Relaxed surfaces of BeHg2ZnTe4 (I-42m)

Miller indices refer to the conventional cell with roughly a = 6.1 Å, c = 12.6 Å. A slab's termination, or an adsorbate's site, needn't be the most stable one. Unless it was free, the lattice is the bulk crystal's, which may come from another functional.

A (001) slab (3 Be, 6 Hg, 12 Te and 3 Zn atoms), relaxed in r2SCAN+rVV10:
24
Lattice="6.1572 0 0 0 6.1572 0 0 0 33.0159" pbc="T T F"
Hg 0 3.079 8.381
Te 1.725 1.164 8.779
Te 4.432 4.993 8.779
Be 0 0 10.234
Zn 3.079 3.079 10.217
Te 4.744 1.503 11.616
Te 1.414 4.654 11.616
Hg 3.079 0 13.297
Hg 0 3.079 13.457
Te 1.645 1.597 15.143
Te 4.512 4.56 15.143
Zn 0 0 16.508
Be 3.079 3.079 16.508
Te 4.512 1.597 17.873
Te 1.645 4.56 17.873
Hg 0 3.079 19.559
Hg 3.079 0 19.719
Te 1.414 1.503 21.4
Te 4.744 4.654 21.4
Be 0 0 22.782
Zn 3.079 3.079 22.799
Te 4.432 1.164 24.237
Te 1.725 4.993 24.237
Hg 0 3.079 24.635

A (102) slab (5 Be, 10 Hg, 20 Te and 5 Zn atoms), relaxed in r2SCAN+rVV10:
40
Lattice="6.1572 0 0 0 17.5497 0 0 0 23.4312" pbc="T T F"
Te 1.41 6.52 6.929
Te 1.343 15.145 7.047
Te 1.626 11.334 7.262
Te 1.815 2.372 7.367
Hg 0.391 0.057 7.818
Hg 0.396 8.931 7.786
Zn 0.303 4.399 7.932
Be 0.302 13.2 7.956
Hg 2.84 6.717 9.327
Te 4.583 13.191 9.406
Hg 2.898 15.478 9.364
Be 2.993 2.281 9.502
Te 4.383 4.319 9.467
Zn 2.977 11.064 9.518
Te 4.436 0.283 9.609
Te 4.558 8.941 9.717
Te 1.553 2.224 11.545
Zn 6.046 0.134 11.716
Hg 6.118 4.524 11.666
Be 6.004 8.909 11.716
Te 1.37 10.876 11.664
Te 1.37 6.942 11.767
Hg 6.118 13.293 11.765
Te 1.553 15.593 11.887
Te 4.558 8.877 13.714
Te 4.436 17.535 13.822
Zn 2.977 6.754 13.913
Be 2.993 15.537 13.929
Te 4.583 4.627 14.026
Te 4.383 13.498 13.964
Hg 2.898 2.34 14.068
Hg 2.84 11.101 14.105
Be 0.302 4.618 15.475
Zn 0.303 13.418 15.499
Hg 0.391 0.212 15.613
Hg 0.396 8.887 15.645
Te 1.815 15.446 16.065
Te 1.626 6.484 16.169
Te 1.343 2.673 16.384
Te 1.41 11.298 16.502

A (110) slab (3 Be, 6 Hg, 12 Te and 3 Zn atoms), relaxed in r2SCAN+rVV10 with the first 8 atoms held:
24
Lattice="7.6186 0 0 -2.6425 7.1456 0 0 0 25.2598" pbc="T T F"
Zn 0 0 11.484
Te 2.428 1.102 11.484
Be 2.488 3.573 11.484
Te 4.784 4.486 11.484
Te 1.37 4.352 13.545
Hg 3.809 0 13.661
Hg -1.321 3.573 13.661
Te 6.5 0.779 13.776
Te 2.318 0.884 6.866
Te 4.95 4.665 6.866
Zn 2.811 3.348 7.672
Be -2.338 6.934 7.667
Hg 3.709 0.066 9.159
Te 6.452 0.812 9.247
Hg 6.201 3.644 9.159
Te 1.3 4.4 9.508
Te 2.271 0.947 15.825
Te 4.876 4.687 15.825
Be 7.592 0.018 15.878
Zn 2.418 3.621 15.898
Hg -0.977 3.36 17.43
Hg 1.486 6.897 17.43
Te 6.642 0.68 18.007
Te 1.47 4.282 18.248
